Relaxed structures: P-31c Ti3O(0001) on P63/mmc CaIn2P2(0001)

4 cells of Ti3O(0001) on 7 of CaIn2P2(0001), with [2-1-10] along [5-4-10]; the film is strained by +4.1% and +4.1% in the plane and −2.3% along its normal. The learned potential PET-MAD placed the film on the substrate, for up to three pairs of terminations. DFT then relaxed up to 6 Å on each side of the interface, with the rest of the substrate held and the rest of the film rigid, and the same atoms of each slab alone.

The interface (21 Ca, 42 In, 24 O, 42 P and 72 Ti atoms), relaxed in r2SCAN+rVV10:
201
Lattice="-2.0178 10.4848 0 -8.0712 -6.9899 0 0 0 51.84" pbc="T T F"
In -8.072 -2.331 6.797
In -4.036 -2.331 6.797
In -6.054 1.164 6.797
In -2.018 1.164 6.797
In -8.072 4.659 6.797
In -4.036 4.659 6.797
In -2.018 8.154 6.797
P -8.07 -4.658 8.053
P -6.053 -1.163 8.053
P -2.017 -1.163 8.053
P -8.07 2.332 8.053
P -4.035 2.332 8.053
P -6.053 5.827 8.053
P -2.017 5.827 8.053
Ca -8.069 -6.987 9.781
Ca -6.052 -3.492 9.781
Ca -8.069 0.003 9.781
Ca -4.034 0.003 9.781
Ca -6.052 3.498 9.781
Ca -2.016 3.498 9.781
Ca -4.034 6.993 9.781
P -8.071 -2.33 11.598
P -4.036 -2.33 11.598
P -6.053 1.165 11.598
P -2.018 1.165 11.598
P -8.071 4.66 11.598
P -4.036 4.66 11.598
P -2.018 8.155 11.598
In -8.071 -4.66 12.775
In -6.053 -1.165 12.775
In -2.018 -1.165 12.775
In -8.071 2.33 12.775
In -4.036 2.33 12.775
In -6.053 5.825 12.775
In -2.018 5.825 12.775
In -8.071 -4.66 15.555
In -6.053 -1.165 15.555
In -2.018 -1.165 15.555
In -8.071 2.33 15.555
In -4.036 2.33 15.555
In -6.053 5.825 15.555
In -2.018 5.825 15.555
P -8.071 -2.33 16.732
P -4.036 -2.33 16.732
P -6.053 1.165 16.732
P -2.018 1.165 16.732
P -8.071 4.66 16.732
P -4.036 4.66 16.732
P -2.018 8.155 16.732
Ca -6.053 -3.495 18.52
Ca -8.071 0 18.52
Ca -4.036 0 18.52
Ca 0 0 18.52
Ca -6.053 3.495 18.52
Ca -2.018 3.495 18.52
Ca -4.036 6.99 18.52
P -8.071 -4.66 20.309
P -6.053 -1.165 20.309
P -2.018 -1.165 20.309
P -8.071 2.33 20.309
P -4.036 2.33 20.309
P -6.053 5.825 20.309
P -2.018 5.825 20.309
In -8.071 -2.33 21.486
In -4.036 -2.33 21.486
In -6.053 1.165 21.486
In -2.018 1.165 21.486
In -8.071 4.66 21.486
In -4.036 4.66 21.486
In -2.018 8.155 21.486
In -8.071 -2.33 24.266
In -4.036 -2.33 24.266
In -6.053 1.165 24.266
In -2.018 1.165 24.266
In -8.071 4.66 24.266
In -4.036 4.66 24.266
In -2.018 8.155 24.266
P -8.071 -4.66 25.443
P -6.053 -1.165 25.443
P -2.018 -1.165 25.443
P -8.071 2.33 25.443
P -4.036 2.33 25.443
P -6.053 5.825 25.443
P -2.018 5.825 25.443
Ca -6.05 -3.388 27.183
Ca -0.093 -0.053 27.179
Ca -8.102 0.009 27.231
Ca -4.035 0.001 27.189
Ca -5.959 3.439 27.191
Ca -1.996 3.521 27.231
Ca -4.026 6.957 27.235
P -4.014 -2.311 28.88
P -6.052 1.141 28.89
P -2.034 1.179 28.875
P -8.034 -2.327 28.954
P -4.053 4.626 28.981
P -2.038 8.19 28.958
In -5.989 -1.161 30.22
In -2.061 -1.105 30.217
In -4.053 2.253 30.221
In -2.014 5.834 30.303
In -8.494 -4.434 30.397
In -8.056 1.851 30.408
In -5.65 6.098 30.41
P -8.07 4.666 30.869
Ti -3.682 -1.819 32.64
Ti -5.801 0.615 32.638
Ti -2.612 1.182 32.641
Ti -6.751 -2.302 32.793
Ti -8.772 0.013 32.808
Ti -4.644 3.519 32.78
Ti -1.651 4.092 32.806
Ti -3.692 6.396 32.81
Ti -2.701 9.241 32.775
Ti -7.616 -5.224 32.877
Ti -7.829 3.01 32.883
Ti -6.796 5.706 32.873
Ti -4.102 0.017 34.802
Ti -4.997 -2.869 34.905
Ti -7.058 -0.611 34.924
Ti -0.96 0.598 34.91
Ti -5.997 2.376 34.899
Ti -2.99 2.834 34.91
Ti -4.035 8.105 34.931
Ti -8.121 -3.471 34.976
Ti -9.151 1.754 34.976
Ti -5.073 5.259 34.971
Ti -1.982 5.856 34.97
Ti -8.06 4.608 35.079
O -5.375 -1.155 36.115
O -4.367 1.73 36.11
O -8.398 -1.746 36.167
O -1.352 2.303 36.157
O -9.439 3.475 36.188
O -6.354 4.061 36.186
O -5.377 7.003 36.158
O -2.367 7.568 36.173
Ti -3.747 -1.767 37.345
Ti -5.651 0.558 37.342
Ti -2.706 1.192 37.345
Ti -7.8 -5.292 37.374
Ti -6.722 -2.284 37.356
Ti -8.782 -0.044 37.371
Ti -7.725 2.933 37.367
Ti -4.732 3.449 37.361
Ti -1.635 4.041 37.363
Ti -6.658 5.813 37.367
Ti -3.71 6.462 37.374
Ti -2.644 9.294 37.377
Ti -8.028 -3.47 39.571
Ti -5.037 -2.972 39.568
Ti -7.109 -0.57 39.57
Ti -3.992 0.025 39.571
Ti -1.002 0.523 39.568
Ti -9.037 1.773 39.571
Ti -6.046 2.27 39.568
Ti -3.074 2.925 39.57
Ti -8.118 4.673 39.57
Ti -5.001 5.268 39.571
Ti -2.01 5.765 39.568
Ti -4.083 8.167 39.57
O -6.388 -4.083 40.779
O -8.408 -1.754 40.779
O -2.352 -0.588 40.779
O -7.397 1.16 40.779
O -4.372 1.741 40.779
O -9.416 3.489 40.779
O -3.361 4.655 40.779
O -5.381 6.983 40.779
Ti -7.685 -5.265 41.964
Ti -6.759 -2.369 41.966
Ti -3.65 -1.77 41.964
Ti -8.694 -0.023 41.964
Ti -5.728 0.623 41.964
Ti -2.723 1.125 41.966
Ti -7.768 2.873 41.966
Ti -4.659 3.472 41.964
Ti -1.692 4.118 41.964
Ti -6.736 5.865 41.964
Ti -3.732 6.368 41.966
Ti -2.701 9.36 41.964
Ti -8.197 -3.456 44.211
Ti -4.946 -2.828 44.213
Ti -7.042 -0.719 44.211
Ti -4.162 0.039 44.211
Ti -0.911 0.667 44.213
Ti -9.206 1.786 44.211
Ti -5.955 2.415 44.213
Ti -3.006 2.776 44.211
Ti -8.051 4.524 44.211
Ti -5.171 5.281 44.211
Ti -1.92 5.91 44.213
Ti -4.015 8.019 44.211
O -8.409 -1.755 45.119
O -5.385 -1.168 45.115
O -4.373 1.74 45.119
O -1.349 2.327 45.115
O -9.418 3.488 45.119
O -6.394 4.074 45.115
O -5.382 6.982 45.119
O -2.358 7.569 45.115

The strained slab of P-31c Ti3O(0001) alone (24 O and 72 Ti atoms), relaxed in r2SCAN+rVV10:
96
Lattice="-2.0178 10.4848 0 -8.0712 -6.9899 0 0 0 25.6" pbc="T T F"
Ti -7.728 -5.239 6.62
Ti -6.72 -2.344 6.617
Ti -3.692 -1.744 6.62
Ti -8.737 0.003 6.62
Ti -5.732 0.581 6.625
Ti -2.684 1.151 6.617
Ti -7.729 2.898 6.617
Ti -4.701 3.498 6.62
Ti -1.696 4.076 6.625
Ti -6.741 5.824 6.625
Ti -3.693 6.393 6.617
Ti -2.705 9.319 6.625
Ti -8.129 -3.479 8.757
Ti -5 -2.878 8.76
Ti -7.051 -0.645 8.758
Ti -4.093 0.016 8.757
Ti -0.965 0.616 8.76
Ti -9.138 1.763 8.757
Ti -6.009 2.364 8.76
Ti -3.016 2.85 8.758
Ti -8.06 4.597 8.758
Ti -5.102 5.258 8.757
Ti -1.973 5.859 8.76
Ti -4.025 8.092 8.758
O -8.409 -1.752 9.992
O -5.382 -1.169 9.993
O -4.374 1.743 9.992
O -1.347 2.326 9.993
O -9.418 3.491 9.992
O -6.391 4.073 9.993
O -5.383 6.986 9.992
O -2.356 7.568 9.993
Ti -7.777 -5.279 11.194
Ti -6.736 -2.282 11.194
Ti -3.741 -1.784 11.194
Ti -8.786 -0.036 11.194
Ti -5.67 0.559 11.194
Ti -2.7 1.213 11.194
Ti -7.744 2.961 11.194
Ti -4.75 3.459 11.194
Ti -1.635 4.054 11.194
Ti -6.679 5.801 11.194
Ti -3.709 6.455 11.194
Ti -2.643 9.296 11.194
Ti -8.031 -3.469 13.399
Ti -5.04 -2.971 13.395
Ti -7.113 -0.569 13.397
Ti -3.995 0.026 13.399
Ti -1.005 0.524 13.395
Ti -9.04 1.774 13.399
Ti -6.049 2.271 13.395
Ti -3.077 2.926 13.397
Ti -8.121 4.673 13.397
Ti -5.004 5.269 13.399
Ti -2.014 5.766 13.395
Ti -4.086 8.168 13.397
O -6.391 -4.082 14.606
O -8.411 -1.753 14.607
O -2.355 -0.587 14.606
O -7.4 1.161 14.606
O -4.375 1.742 14.607
O -9.42 3.489 14.607
O -3.364 4.655 14.606
O -5.384 6.984 14.607
Ti -7.688 -5.264 15.791
Ti -6.762 -2.369 15.793
Ti -3.653 -1.769 15.791
Ti -8.697 -0.022 15.791
Ti -5.731 0.624 15.791
Ti -2.727 1.126 15.793
Ti -7.771 2.874 15.793
Ti -4.662 3.473 15.791
Ti -1.695 4.119 15.791
Ti -6.74 5.866 15.791
Ti -3.735 6.369 15.793
Ti -2.704 9.361 15.791
Ti -8.2 -3.455 18.038
Ti -4.95 -2.827 18.041
Ti -7.045 -0.718 18.038
Ti -4.165 0.04 18.038
Ti -0.914 0.668 18.041
Ti -9.209 1.787 18.038
Ti -5.958 2.416 18.041
Ti -3.01 2.777 18.038
Ti -8.054 4.525 18.038
Ti -5.174 5.282 18.038
Ti -1.923 5.911 18.041
Ti -4.018 8.02 18.038
O -8.412 -1.754 18.947
O -5.388 -1.167 18.943
O -4.376 1.741 18.947
O -1.352 2.328 18.943
O -9.421 3.488 18.947
O -6.397 4.075 18.943
O -5.385 6.983 18.947
O -2.361 7.57 18.943

The interface (21 Ca, 42 In, 24 O, 42 P and 72 Ti atoms), relaxed in r2SCAN+rVV10:
201
Lattice="-2.0178 10.4848 0 -8.0712 -6.9899 0 0 0 51.84" pbc="T T F"
In -8.072 -2.331 6.703
In -4.036 -2.331 6.703
In -6.054 1.164 6.703
In -2.018 1.164 6.703
In -8.072 4.659 6.703
In -4.036 4.659 6.703
In -2.018 8.154 6.703
P -8.07 -4.658 7.96
P -6.053 -1.163 7.96
P -2.017 -1.163 7.96
P -8.07 2.332 7.96
P -4.035 2.332 7.96
P -6.053 5.827 7.96
P -2.017 5.827 7.96
Ca -8.069 -6.987 9.688
Ca -6.052 -3.492 9.688
Ca -8.069 0.003 9.688
Ca -4.034 0.003 9.688
Ca -6.052 3.498 9.688
Ca -2.016 3.498 9.688
Ca -4.034 6.993 9.688
P -8.071 -2.33 11.505
P -4.036 -2.33 11.505
P -6.053 1.165 11.505
P -2.018 1.165 11.505
P -8.071 4.66 11.505
P -4.036 4.66 11.505
P -2.018 8.155 11.505
In -8.071 -4.66 12.682
In -6.053 -1.165 12.682
In -2.018 -1.165 12.682
In -8.071 2.33 12.682
In -4.036 2.33 12.682
In -6.053 5.825 12.682
In -2.018 5.825 12.682
In -8.071 -4.66 15.461
In -6.053 -1.165 15.461
In -2.018 -1.165 15.461
In -8.071 2.33 15.461
In -4.036 2.33 15.461
In -6.053 5.825 15.461
In -2.018 5.825 15.461
P -8.071 -2.33 16.638
P -4.036 -2.33 16.638
P -6.053 1.165 16.638
P -2.018 1.165 16.638
P -8.071 4.66 16.638
P -4.036 4.66 16.638
P -2.018 8.155 16.638
Ca -6.053 -3.495 18.427
Ca -8.071 0 18.427
Ca -4.036 0 18.427
Ca 0 0 18.427
Ca -6.053 3.495 18.427
Ca -2.018 3.495 18.427
Ca -4.036 6.99 18.427
P -8.071 -4.66 20.216
P -6.053 -1.165 20.216
P -2.018 -1.165 20.216
P -8.071 2.33 20.216
P -4.036 2.33 20.216
P -6.053 5.825 20.216
P -2.018 5.825 20.216
In -8.071 -2.33 21.393
In -4.036 -2.33 21.393
In -6.053 1.165 21.393
In -2.018 1.165 21.393
In -8.071 4.66 21.393
In -4.036 4.66 21.393
In -2.018 8.155 21.393
In -8.071 -2.33 24.172
In -4.036 -2.33 24.172
In -6.053 1.165 24.172
In -2.018 1.165 24.172
In -8.071 4.66 24.172
In -4.036 4.66 24.172
In -2.018 8.155 24.172
P -8.071 -4.66 25.349
P -6.053 -1.165 25.349
P -2.018 -1.165 25.349
P -8.071 2.33 25.349
P -4.036 2.33 25.349
P -6.053 5.825 25.349
P -2.018 5.825 25.349
Ca -8.02 -6.933 27.081
Ca -4.109 0.014 27.08
Ca -4.011 6.917 27.08
Ca -6.082 -3.496 27.17
Ca -8.055 -0.027 27.169
Ca -6.053 3.494 27.182
Ca -2.003 3.519 27.168
P -4.007 -2.457 28.789
P -2.138 1.203 28.787
P -1.922 8.238 28.787
P -6.121 1.121 28.9
P -3.962 4.62 28.901
P -8.073 4.739 28.902
P -8.069 -2.33 29.456
In -2.016 -1.166 29.573
In -8.241 -4.899 30.227
In -5.759 -1.193 30.226
In -4.172 2.249 30.198
In -8.069 2.485 30.196
In -5.914 5.742 30.197
In -2.136 6.089 30.227
O -2.014 -1.17 31.744
O -6.084 -4.579 31.929
O -7.119 0.504 31.928
O -2.929 4.057 31.93
Ti -4.764 -3.536 32.839
Ti -3.647 -0.603 32.78
Ti -0.705 -0.04 32.781
Ti -8.681 1.125 32.839
Ti -5.801 1.686 32.757
Ti -2.685 2.393 32.839
Ti -7.732 4.175 32.757
Ti -4.613 4.605 32.756
Ti -3.706 7.617 32.78
Ti -7.645 -4.1 32.912
Ti -6.752 -1.089 32.91
Ti -1.731 5.17 32.911
Ti -7.439 -5.89 34.99
Ti -6.384 -2.864 35.032
Ti -3.39 -2.356 34.966
Ti -8.447 -0.612 35.032
Ti -5.302 -0.018 34.99
Ti -2.35 0.612 34.967
Ti -7.408 2.385 34.979
Ti -4.415 2.863 34.978
Ti -1.295 3.462 35.034
Ti -6.327 5.218 34.98
Ti -3.385 5.89 34.99
Ti -2.318 8.715 34.968
O -8.066 -2.336 36.237
O -5.022 -1.749 36.214
O -4.019 1.16 36.207
O -1.008 1.723 36.214
O -9.079 2.897 36.208
O -6.048 3.488 36.203
O -5.045 6.409 36.207
O -2.026 6.996 36.215
Ti -7.777 -4.064 37.418
Ti -4.659 -3.47 37.419
Ti -6.714 -1.222 37.419
Ti -3.742 -0.569 37.418
Ti -0.623 0.025 37.419
Ti -8.786 1.179 37.418
Ti -5.668 1.773 37.419
Ti -2.678 2.272 37.419
Ti -7.723 4.02 37.419
Ti -4.751 4.673 37.418
Ti -1.632 5.267 37.419
Ti -3.687 7.515 37.419
Ti -7.399 -5.779 39.62
Ti -6.335 -2.941 39.617
Ti -3.364 -2.285 39.62
Ti -8.408 -0.537 39.62
Ti -5.416 -0.039 39.619
Ti -2.3 0.554 39.617
Ti -7.344 2.302 39.617
Ti -4.373 2.958 39.62
Ti -1.38 3.455 39.619
Ti -6.425 5.203 39.619
Ti -3.308 5.797 39.617
Ti -2.389 8.698 39.619
O -6.048 -4.667 40.821
O -5.041 -1.756 40.828
O -2.013 -1.172 40.821
O -7.057 0.575 40.821
O -1.006 1.739 40.828
O -6.05 3.486 40.828
O -3.022 4.07 40.821
O -2.014 6.981 40.828
Ti -7.721 -4.134 42.02
Ti -4.747 -3.486 42.019
Ti -6.68 -1.144 42.02
Ti -3.685 -0.639 42.02
Ti -0.711 0.009 42.019
Ti -8.729 1.109 42.02
Ti -5.756 1.757 42.019
Ti -2.644 2.351 42.02
Ti -7.689 4.099 42.02
Ti -4.694 4.604 42.02
Ti -1.72 5.252 42.019
Ti -3.653 7.594 42.02
Ti -7.498 -5.801 44.193
Ti -6.31 -2.851 44.198
Ti -3.463 -2.306 44.193
Ti -8.507 -0.559 44.193
Ti -5.352 -0.105 44.194
Ti -2.275 0.644 44.198
Ti -7.319 2.392 44.198
Ti -4.472 2.936 44.193
Ti -1.316 3.39 44.194
Ti -6.361 5.138 44.194
Ti -3.284 5.886 44.198
Ti -2.325 8.633 44.194
O -5.043 -1.752 45.166
O -1.008 1.743 45.166
O -6.052 3.491 45.166
O -2.017 6.986 45.166

The strained slab of P-31c Ti3O(0001) alone (24 O and 72 Ti atoms), relaxed in r2SCAN+rVV10:
96
Lattice="-2.0178 10.4848 0 -8.0712 -6.9899 0 0 0 26.88" pbc="T T F"
O -6.048 -4.668 6.811
O -2.012 -1.173 6.811
O -7.057 0.575 6.811
O -3.021 4.07 6.811
Ti -7.639 -4.11 7.748
Ti -4.767 -3.565 7.75
Ti -6.737 -1.084 7.748
Ti -3.604 -0.615 7.748
Ti -0.731 -0.07 7.75
Ti -8.648 1.132 7.748
Ti -5.776 1.678 7.75
Ti -2.701 2.411 7.748
Ti -7.745 4.159 7.748
Ti -4.613 4.627 7.748
Ti -1.74 5.172 7.75
Ti -3.71 7.654 7.748
Ti -7.432 -5.868 9.917
Ti -6.393 -2.869 9.916
Ti -3.396 -2.373 9.917
Ti -8.441 -0.625 9.917
Ti -5.322 -0.028 9.915
Ti -2.357 0.626 9.916
Ti -7.402 2.373 9.916
Ti -4.405 2.869 9.917
Ti -1.287 3.467 9.915
Ti -6.331 5.215 9.915
Ti -3.366 5.868 9.916
Ti -2.296 8.71 9.915
O -8.065 -2.338 11.136
O -5.039 -1.756 11.133
O -4.029 1.157 11.136
O -1.003 1.739 11.133
O -9.074 2.904 11.136
O -6.048 3.487 11.133
O -5.038 6.399 11.136
O -2.012 6.981 11.133
Ti -7.776 -4.066 12.338
Ti -4.658 -3.472 12.339
Ti -6.713 -1.224 12.339
Ti -3.741 -0.571 12.338
Ti -0.623 0.023 12.339
Ti -8.785 1.176 12.338
Ti -5.667 1.771 12.339
Ti -2.677 2.27 12.339
Ti -7.722 4.018 12.339
Ti -4.75 4.671 12.338
Ti -1.631 5.265 12.339
Ti -3.686 7.513 12.339
Ti -7.399 -5.781 14.54
Ti -6.334 -2.943 14.537
Ti -3.363 -2.287 14.54
Ti -8.408 -0.539 14.54
Ti -5.415 -0.041 14.539
Ti -2.299 0.552 14.537
Ti -7.343 2.3 14.537
Ti -4.372 2.956 14.54
Ti -1.379 3.454 14.539
Ti -6.424 5.201 14.539
Ti -3.308 5.795 14.537
Ti -2.388 8.696 14.539
O -6.048 -4.669 15.741
O -5.04 -1.758 15.748
O -2.012 -1.174 15.741
O -7.056 0.574 15.741
O -1.005 1.737 15.748
O -6.049 3.484 15.748
O -3.021 4.068 15.741
O -2.014 6.979 15.748
Ti -7.72 -4.136 16.939
Ti -4.746 -3.488 16.939
Ti -6.679 -1.146 16.94
Ti -3.684 -0.641 16.939
Ti -0.711 0.007 16.939
Ti -8.729 1.107 16.939
Ti -5.755 1.755 16.939
Ti -2.643 2.349 16.94
Ti -7.688 4.097 16.94
Ti -4.693 4.602 16.939
Ti -1.719 5.25 16.939
Ti -3.652 7.592 16.94
Ti -7.497 -5.803 19.113
Ti -6.309 -2.853 19.118
Ti -3.462 -2.308 19.113
Ti -8.506 -0.561 19.113
Ti -5.351 -0.107 19.114
Ti -2.274 0.642 19.118
Ti -7.318 2.39 19.118
Ti -4.471 2.934 19.113
Ti -1.315 3.388 19.114
Ti -6.36 5.136 19.114
Ti -3.283 5.885 19.118
Ti -2.324 8.631 19.114
O -5.043 -1.754 20.087
O -1.007 1.741 20.087
O -6.051 3.489 20.087
O -2.016 6.984 20.087
